Relaxed structures: Bi2Se3

Hydrostatic pressure was applied to Bi2Se3. The atoms and the lattice relaxed at each pressure.

Bi2Se3 (C2/m), unstable to distortion according to a learned potential, relaxed in HSE06+D3 (VASP):
{"group": "C2/m", "cell": {"a": 14.916, "b": 4.03, "c": 9.779, "beta": 94.49}, "sites": [["Bi", "4i", 0.0187, 0, 0.2948], ["Bi", "4i", 0.2368, 0, 0.6926], ["Se", "4i", 0.0691, 0.5, 0.8503], ["Se", "4i", 0.1404, 0.5, 0.4965], ["Se", "4i", 0.1667, 0, 0.15]]}

Bi2Se3 (C2/m), unstable to distortion according to a learned potential, relaxed in rev-vdW-DF2 (VASP):
{"group": "C2/m", "cell": {"a": 14.945, "b": 4.071, "c": 9.33, "beta": 93.54}, "sites": [["Bi", "4i", 0.0239, 0, 0.2911], ["Bi", "4i", 0.2298, 0, 0.7066], ["Se", "4i", 0.0683, 0.5, 0.8627], ["Se", "4i", 0.1397, 0.5, 0.4944], ["Se", "4i", 0.1722, 0, 0.1268]]}

Bi2Se3 (C2/m), unstable to distortion according to a learned potential, relaxed in r2SCAN+D3(BJ) (VASP):
{"group": "C2/m", "cell": {"a": 14.925, "b": 4.043, "c": 9.555, "beta": 93.88}, "sites": [["Bi", "4i", 0.0219, 0, 0.2914], ["Bi", "4i", 0.2331, 0, 0.6988], ["Se", "4i", 0.0678, 0.5, 0.8559], ["Se", "4i", 0.1404, 0.5, 0.4949], ["Se", "4i", 0.1705, 0, 0.139]]}

Bi2Se3 (C2/m), unstable to distortion according to a learned potential, relaxed in vdW-DF2 (VASP):
{"group": "C2/m", "cell": {"a": 15.886, "b": 4.249, "c": 10.024, "beta": 95.47}, "sites": [["Bi", "4i", 0.0226, 0, 0.2835], ["Bi", "4i", 0.2386, 0, 0.6937], ["Se", "4i", 0.0672, 0.5, 0.8556], ["Se", "4i", 0.1413, 0.5, 0.4958], ["Se", "4i", 0.1695, 0, 0.1408]]}

Bi2Se3 (C2/m), at 1 GPa, relaxed in HSE06+D3 (VASP):
{"group": "C2/m", "cell": {"a": 14.744, "b": 4.007, "c": 9.425, "beta": 93.75}, "sites": [["Bi", "4i", 0.0202, 0, 0.293], ["Bi", "4i", 0.2337, 0, 0.7011], ["Se", "4i", 0.0694, 0.5, 0.8569], ["Se", "4i", 0.14, 0.5, 0.4957], ["Se", "4i", 0.1688, 0, 0.1375]]}

Bi2Se3 (C2/m), at 1 GPa, relaxed in rev-vdW-DF2 (VASP):
{"group": "C2/m", "cell": {"a": 14.822, "b": 4.047, "c": 9.159, "beta": 93.17}, "sites": [["Bi", "4i", 0.0239, 0, 0.292], ["Bi", "4i", 0.2283, 0, 0.7112], ["Se", "4i", 0.0688, 0.5, 0.8659], ["Se", "4i", 0.1393, 0.5, 0.4943], ["Se", "4i", 0.1723, 0, 0.1214]]}

Bi2Se3 (C2/m), at 1 GPa, relaxed in r2SCAN+D3(BJ) (VASP):
{"group": "C2/m", "cell": {"a": 14.794, "b": 4.022, "c": 9.318, "beta": 93.43}, "sites": [["Bi", "4i", 0.0229, 0, 0.2914], ["Bi", "4i", 0.2308, 0, 0.7049], ["Se", "4i", 0.068, 0.5, 0.8596], ["Se", "4i", 0.1402, 0.5, 0.4942], ["Se", "4i", 0.1716, 0, 0.1309]]}

Bi2Se3 (C2/m), at 1 GPa, relaxed in vdW-DF2 (VASP):
{"group": "C2/m", "cell": {"a": 15.649, "b": 4.219, "c": 9.722, "beta": 94.63}, "sites": [["Bi", "4i", 0.0237, 0, 0.2842], ["Bi", "4i", 0.2353, 0, 0.7008], ["Se", "4i", 0.0674, 0.5, 0.8595], ["Se", "4i", 0.1408, 0.5, 0.4951], ["Se", "4i", 0.1713, 0, 0.1316]]}

Bi2Se3 (C2/m), at 2 GPa, relaxed in HSE06+D3 (VASP):
{"group": "C2/m", "cell": {"a": 14.631, "b": 3.987, "c": 9.193, "beta": 93.21}, "sites": [["Bi", "4i", 0.0215, 0, 0.2929], ["Bi", "4i", 0.2312, 0, 0.7072], ["Se", "4i", 0.0693, 0.5, 0.8604], ["Se", "4i", 0.14, 0.5, 0.4951], ["Se", "4i", 0.1702, 0, 0.1293]]}

Bi2Se3 (C2/m), at 2 GPa, relaxed in rev-vdW-DF2 (VASP):
{"group": "C2/m", "cell": {"a": 14.724, "b": 4.025, "c": 9.037, "beta": 92.87}, "sites": [["Bi", "4i", 0.0239, 0, 0.2933], ["Bi", "4i", 0.2273, 0, 0.7148], ["Se", "4i", 0.069, 0.5, 0.868], ["Se", "4i", 0.1391, 0.5, 0.4944], ["Se", "4i", 0.1722, 0, 0.1176]]}

Bi2Se3 (C2/m), at 2 GPa, relaxed in r2SCAN+D3(BJ) (VASP):
{"group": "C2/m", "cell": {"a": 14.692, "b": 4.003, "c": 9.159, "beta": 93.11}, "sites": [["Bi", "4i", 0.0234, 0, 0.2922], ["Bi", "4i", 0.2291, 0, 0.7092], ["Se", "4i", 0.0682, 0.5, 0.8619], ["Se", "4i", 0.1401, 0.5, 0.4938], ["Se", "4i", 0.1721, 0, 0.1258]]}

Bi2Se3 (C2/m), at 2 GPa, relaxed in vdW-DF2 (VASP):
{"group": "C2/m", "cell": {"a": 15.478, "b": 4.193, "c": 9.531, "beta": 94.14}, "sites": [["Bi", "4i", 0.024, 0, 0.2859], ["Bi", "4i", 0.2333, 0, 0.7057], ["Se", "4i", 0.0677, 0.5, 0.8618], ["Se", "4i", 0.1404, 0.5, 0.4946], ["Se", "4i", 0.1718, 0, 0.126]]}

Bi2Se3 (C2/m), at 3 GPa, relaxed in HSE06+D3 (VASP):
{"group": "C2/m", "cell": {"a": 14.542, "b": 3.968, "c": 9.043, "beta": 92.87}, "sites": [["Bi", "4i", 0.022, 0, 0.2936], ["Bi", "4i", 0.2297, 0, 0.7114], ["Se", "4i", 0.0694, 0.5, 0.8627], ["Se", "4i", 0.1399, 0.5, 0.495], ["Se", "4i", 0.1706, 0, 0.1242]]}

Bi2Se3 (C2/m), at 3 GPa, relaxed in rev-vdW-DF2 (VASP):
{"group": "C2/m", "cell": {"a": 14.637, "b": 4.004, "c": 8.947, "beta": 92.63}, "sites": [["Bi", "4i", 0.0238, 0, 0.2945], ["Bi", "4i", 0.2264, 0, 0.7174], ["Se", "4i", 0.0692, 0.5, 0.8696], ["Se", "4i", 0.1388, 0.5, 0.4944], ["Se", "4i", 0.1721, 0, 0.1149]]}

Bi2Se3 (C2/m), at 3 GPa, relaxed in r2SCAN+D3(BJ) (VASP):
{"group": "C2/m", "cell": {"a": 14.603, "b": 3.984, "c": 9.043, "beta": 92.86}, "sites": [["Bi", "4i", 0.0236, 0, 0.2932], ["Bi", "4i", 0.2279, 0, 0.7124], ["Se", "4i", 0.0684, 0.5, 0.8637], ["Se", "4i", 0.14, 0.5, 0.4936], ["Se", "4i", 0.1722, 0, 0.1222]]}

Bi2Se3 (C2/m), at 3 GPa, relaxed in vdW-DF2 (VASP):
{"group": "C2/m", "cell": {"a": 15.334, "b": 4.167, "c": 9.395, "beta": 93.77}, "sites": [["Bi", "4i", 0.024, 0, 0.2873], ["Bi", "4i", 0.2316, 0, 0.709], ["Se", "4i", 0.068, 0.5, 0.8639], ["Se", "4i", 0.14, 0.5, 0.4944], ["Se", "4i", 0.1721, 0, 0.1224]]}
